Relaxed structures: AlAs0.1875P0.8125/Al0.625Ga0.375P on AlAs0.1875P0.8125(001)

Each layer is strained to the substrate's lattice, and an alloy is one quasirandom cell.

Bulk Al0.625Ga0.375P, strained in its (001) plane (Al0.625Ga0.375P), relaxed in r2SCAN+rVV10:
{"group": "Pm", "cell": {"a": 7.78, "b": 7.78, "c": 10.818, "beta": 90.0}, "sites": [["Al", "1a", 0.0002, 0, 0.5627], ["Al", "1a", 0.5004, 0, 0.0624], ["Al", "1a", 0.9997, 0, 0.0623], ["Al", "1b", 0.9996, 0.5, 0.0622], ["Al", "2c", 0.2501, 0.2501, 0.8121], ["Al", "2c", 0.2502, 0.2502, 0.3128], ["Al", "2c", 0.7499, 0.2502, 0.3127], ["Ga", "1a", 0.5002, 0, 0.5627], ["Ga", "1b", 0.5, 0.5, 0.5627], ["Ga", "1b", 0.5003, 0.5, 0.0622], ["Ga", "1b", 0.9999, 0.5, 0.5628], ["Ga", "2c", 0.7497, 0.2502, 0.8123], ["P", "1a", 0.25, 0, 0.1875], ["P", "1a", 0.2502, 0, 0.6876], ["P", "1a", 0.7499, 0, 0.6875], ["P", "1a", 0.7501, 0, 0.1878], ["P", "1b", 0.25, 0.5, 0.6876], ["P", "1b", 0.2501, 0.5, 0.1874], ["P", "1b", 0.7499, 0.5, 0.6875], ["P", "1b", 0.7499, 0.5, 0.1877], ["P", "2c", 0.4999, 0.2501, 0.9373], ["P", "2c", 0.5002, 0.2501, 0.4376], ["P", "2c", 0.9999, 0.2502, 0.4376], ["P", "2c", 0, 0.25, 0.9372]]}

A superlattice of the two layers (41 Al, 5 As, 7 Ga and 43 P atoms), relaxed in r2SCAN:
96
Lattice="7.7796 0 0 0 7.7796 0 0 0 32.7233" pbc="T T T"
Al 7.738 -0.001 0.674
Al 0.001 3.89 0.707
Al 3.888 3.9 0.691
Al 3.93 7.769 0.66
P 5.826 3.899 2.049
P 1.953 3.9 2.065
As 1.952 7.77 2.067
P 5.826 7.769 2.067
Al 1.989 1.986 3.446
Al 5.793 1.956 3.396
Al 5.831 5.822 3.434
Al 1.947 5.794 3.484
P 3.907 1.961 4.821
As 7.765 1.959 4.817
P 3.905 5.819 4.821
P 7.763 5.818 4.818
Al 3.899 3.892 6.204
Al 7.772 3.929 6.238
Al 7.737 7.738 6.192
Al 3.931 7.778 6.158
P 1.953 3.896 7.576
P 5.827 3.896 7.577
As 1.952 7.774 7.576
P 5.826 7.773 7.578
Al 5.835 1.953 8.929
Al 5.829 5.826 8.937
Al 1.945 1.986 8.973
Al 1.95 5.794 8.982
P 3.905 1.961 10.31
P 7.764 1.96 10.311
P 3.905 5.819 10.309
P 7.764 5.82 10.312
Al 7.739 0.001 11.647
Al 3.93 7.774 11.636
Al 3.902 3.896 11.685
Al 7.768 3.89 11.694
P 1.951 3.899 13.037
As 1.952 7.772 13.041
P 5.827 7.772 13.042
P 5.829 3.898 13.057
Al 5.794 1.945 14.389
Al 1.988 1.989 14.42
Al 5.833 5.835 14.426
Al 1.946 5.792 14.457
P 3.898 1.95 15.801
As 7.772 1.951 15.8
P 3.897 5.83 15.797
P 7.772 5.828 15.799
Ga 3.903 3.894 17.165
Al 7.772 3.93 17.202
Al 0.002 7.739 17.191
Al 3.889 7.776 17.156
P 1.957 3.898 18.529
P 5.827 3.898 18.546
P 1.955 7.771 18.53
P 5.826 7.771 18.529
Al 1.948 1.947 19.876
Al 5.833 1.943 19.88
Al 1.956 5.833 19.892
Al 5.825 5.837 19.895
P 0 1.944 21.228
P 3.89 1.944 21.231
P 0 5.835 21.232
P 3.89 5.836 21.249
Al 0.002 0.001 22.585
Ga 3.891 0.004 22.592
Ga 3.89 3.886 22.59
Ga 7.779 3.888 22.586
P 1.945 0.001 23.94
P 5.836 0.001 23.938
P 1.944 3.888 23.94
P 5.835 3.888 23.938
Al 1.944 1.945 25.286
Ga 5.831 1.946 25.289
Al 1.945 5.834 25.285
Ga 5.831 5.833 25.287
P 0 1.944 26.638
P 3.887 1.944 26.64
P 0 5.836 26.638
P 3.887 5.836 26.64
Al 3.893 0 27.996
Al 7.776 0.001 27.991
Al 0 3.889 27.984
Ga 3.889 3.889 27.988
P 1.943 0.002 29.346
P 1.941 3.888 29.347
P 5.837 3.888 29.334
P 5.837 0.002 29.35
Al 1.945 1.944 30.705
Al 5.834 1.955 30.695
Al 1.941 5.835 30.698
Al 5.837 5.825 30.688
P 3.895 5.826 32.037
P 3.895 1.953 32.056
P 7.773 1.954 32.058
P 7.773 5.825 32.055
